Relaxed surfaces of SrSn3Se4 (R-3m)

Miller indices refer to the conventional cell with roughly a = 4.3 Å, c = 42.0 Å. A slab's termination, or an adsorbate's site, needn't be the most stable one. Unless it was free, the lattice is the bulk crystal's, which may come from another functional.

A (01-15) slab with CO added as an adsorbate (1 C, 1 O, 24 Se, 18 Sn and 6 Sr atoms), relaxed in r2SCAN with the first 25 atoms held:
50
Lattice="8.634 0 0 2.1585 15.4212 0 0 0 25.6596" pbc="T T F"
Sn 6.454 3.932 6.911
Se 4.477 2.09 7.124
Se 8.505 2.122 7.099
Sn 6.503 0.131 7.177
Sn 4.276 14.775 7.224
Se 2.316 12.886 7.573
Se 6.413 12.946 7.722
Sr 4.356 10.761 8.236
Sr 8.697 10.94 8.175
Se 2.121 8.656 8.612
Se 6.618 8.746 8.579
Sn 8.545 6.823 9.135
Sn 4.103 6.48 9.24
Se 6.45 4.436 9.6
Se 2.235 4.435 9.69
Se 2.142 0.211 9.814
Sn 8.619 2.432 9.79
Sn 4.248 2.455 9.841
Se 6.537 0.182 9.911
Sn 6.482 13.75 10.407
Sn 2.166 13.736 10.529
Se 8.64 11.578 11.224
Se 4.347 11.541 11.258
Sr 2.159 9.379 11.58
Sr 6.476 9.379 11.58
Se 4.305 7.177 11.938
Se 8.606 7.218 11.898
Sn 2.148 5.022 12.624
Sn 6.45 5.005 12.748
Se 4.255 3.157 13.241
Sn 6.539 0.877 13.313
Se 8.637 3.12 13.333
Sn 2.141 0.876 13.362
Se 2.079 14.33 13.469
Se 6.481 14.328 13.552
Sn 8.84 12.236 13.93
Sn 4.414 11.954 14.017
Se 2.183 10.119 14.547
Se 6.358 10.042 14.574
Sr 8.596 7.991 14.911
Sr 4.26 7.845 15.028
Se 6.541 5.81 15.437
Se 2 5.863 15.572
Sn 8.667 3.969 15.923
Se 6.308 1.244 16.031
Sn 4.282 3.199 15.971
Se 2.278 1.221 16.056
Sn 6.483 14.826 16.238
C 4.274 7.108 17.797
O 4.279 6.613 18.808

A (01-15) slab with CO added as an adsorbate (1 C, 1 O, 24 Se, 18 Sn and 6 Sr atoms), relaxed in r2SCAN with the first 25 atoms held:
50
Lattice="8.634 0 0 2.1585 15.4212 0 0 0 25.6596" pbc="T T F"
Sn 6.454 3.932 6.911
Se 4.477 2.09 7.124
Se 8.505 2.122 7.099
Sn 6.503 0.131 7.177
Sn 4.276 14.775 7.224
Se 2.316 12.886 7.573
Se 6.413 12.946 7.722
Sr 4.356 10.761 8.236
Sr 8.697 10.94 8.175
Se 2.121 8.656 8.612
Se 6.618 8.746 8.579
Sn 8.545 6.823 9.135
Sn 4.103 6.48 9.24
Se 6.45 4.436 9.6
Se 2.235 4.435 9.69
Se 2.142 0.211 9.814
Sn 8.619 2.432 9.79
Sn 4.248 2.455 9.841
Se 6.537 0.182 9.911
Sn 6.482 13.75 10.407
Sn 2.166 13.736 10.529
Se 8.64 11.578 11.224
Se 4.347 11.541 11.258
Sr 2.159 9.379 11.58
Sr 6.476 9.379 11.58
Se 4.329 7.173 11.937
Se 8.599 7.212 11.901
Sn 2.154 5.031 12.635
Sn 6.48 5.024 12.74
Se 4.249 3.158 13.245
Sn 6.543 0.901 13.291
Se 8.685 3.122 13.342
Sn 2.163 0.939 13.377
Se 2.063 14.344 13.455
Se 6.548 14.334 13.545
Sn 8.793 12.339 13.902
Sn 4.37 11.905 14.034
Se 6.331 10.021 14.581
Se 2.235 10.086 14.552
Sr 4.272 7.803 14.985
Sr 8.612 8.002 14.96
Se 6.556 5.792 15.428
Se 2.02 5.86 15.59
Sn 8.693 3.972 15.938
Se 6.338 1.275 16.015
Sn 4.303 3.222 15.978
Se 2.31 1.207 16.066
Sn 6.535 14.838 16.233
C 8.573 9.735 17.258
O 8.557 10.578 18.002

A (01-15) slab (24 Se, 18 Sn and 6 Sr atoms), relaxed in HSE06+D4 with the first 25 atoms held:
48
Lattice="8.634 0 0 2.1585 15.4212 0 0 0 25.6596" pbc="T T F"
Sn 6.454 3.932 6.911
Se 4.477 2.09 7.124
Se 8.505 2.122 7.099
Sn 6.503 0.131 7.177
Sn 4.276 14.775 7.224
Se 2.316 12.886 7.573
Se 6.413 12.946 7.722
Sr 4.356 10.761 8.236
Sr 8.697 10.94 8.175
Se 2.121 8.656 8.612
Se 6.618 8.746 8.579
Sn 8.545 6.823 9.135
Sn 4.103 6.48 9.24
Se 6.45 4.436 9.6
Se 2.235 4.435 9.69
Se 2.142 0.211 9.814
Sn 8.619 2.432 9.79
Sn 4.248 2.455 9.841
Se 6.537 0.182 9.911
Sn 6.482 13.75 10.407
Sn 2.166 13.736 10.529
Se 8.64 11.578 11.224
Se 4.347 11.541 11.258
Sr 2.159 9.379 11.58
Sr 6.476 9.379 11.58
Se 4.304 7.21 11.93
Se 8.597 7.234 11.896
Sn 2.154 5.093 12.584
Sn 6.497 5.096 12.669
Sn 6.618 0.93 13.24
Sn 2.291 1.002 13.242
Se 8.633 3.247 13.233
Se 4.257 3.266 13.181
Se 2.065 14.335 13.43
Se 6.46 14.39 13.492
Sn 8.906 12.291 13.916
Sn 4.455 11.989 13.999
Se 6.32 10.027 14.547
Se 2.18 10.132 14.511
Sr 8.589 8.018 14.899
Sr 4.249 7.838 14.952
Se 6.531 5.844 15.364
Se 1.996 5.887 15.511
Sn 8.668 3.983 15.83
Se 2.297 1.352 15.934
Se 6.321 1.363 15.938
Sn 4.302 3.34 15.891
Sn 6.498 14.959 16.163

A (01-15) slab with CO added as an adsorbate (1 C, 1 O, 24 Se, 18 Sn and 6 Sr atoms), relaxed in HSE06+D4 with the first 25 atoms held:
50
Lattice="8.634 0 0 2.1585 15.4212 0 0 0 25.6596" pbc="T T F"
Sn 6.454 3.932 6.911
Se 4.477 2.09 7.124
Se 8.505 2.122 7.099
Sn 6.503 0.131 7.177
Sn 4.276 14.775 7.224
Se 2.316 12.886 7.573
Se 6.413 12.946 7.722
Sr 4.356 10.761 8.236
Sr 8.697 10.94 8.175
Se 2.121 8.656 8.612
Se 6.618 8.746 8.579
Sn 8.545 6.823 9.135
Sn 4.103 6.48 9.24
Se 6.45 4.436 9.6
Se 2.235 4.435 9.69
Se 2.142 0.211 9.814
Sn 8.619 2.432 9.79
Sn 4.248 2.455 9.841
Se 6.537 0.182 9.911
Sn 6.482 13.75 10.407
Sn 2.166 13.736 10.529
Se 8.64 11.578 11.224
Se 4.347 11.541 11.258
Sr 2.159 9.379 11.58
Sr 6.476 9.379 11.58
Se 4.351 7.2 11.926
Se 8.584 7.233 11.902
Sn 2.158 5.134 12.593
Sn 6.51 5.124 12.65
Sn 6.578 0.939 13.214
Se 8.722 3.247 13.23
Se 4.233 3.295 13.196
Sn 2.227 1.136 13.261
Se 2.025 14.368 13.407
Se 6.577 14.388 13.477
Sn 8.777 12.412 13.871
Sn 4.366 11.933 14.051
Se 2.251 10.081 14.515
Se 6.312 10.023 14.551
Sr 4.274 7.798 14.957
Sr 8.611 8.041 14.952
Se 6.569 5.813 15.347
Se 2.012 5.88 15.537
Sn 8.704 3.969 15.838
Se 2.319 1.343 15.948
Se 6.339 1.393 15.932
Sn 4.324 3.361 15.906
Sn 6.534 14.966 16.147
C 8.571 9.935 17.147
O 8.552 10.837 17.812
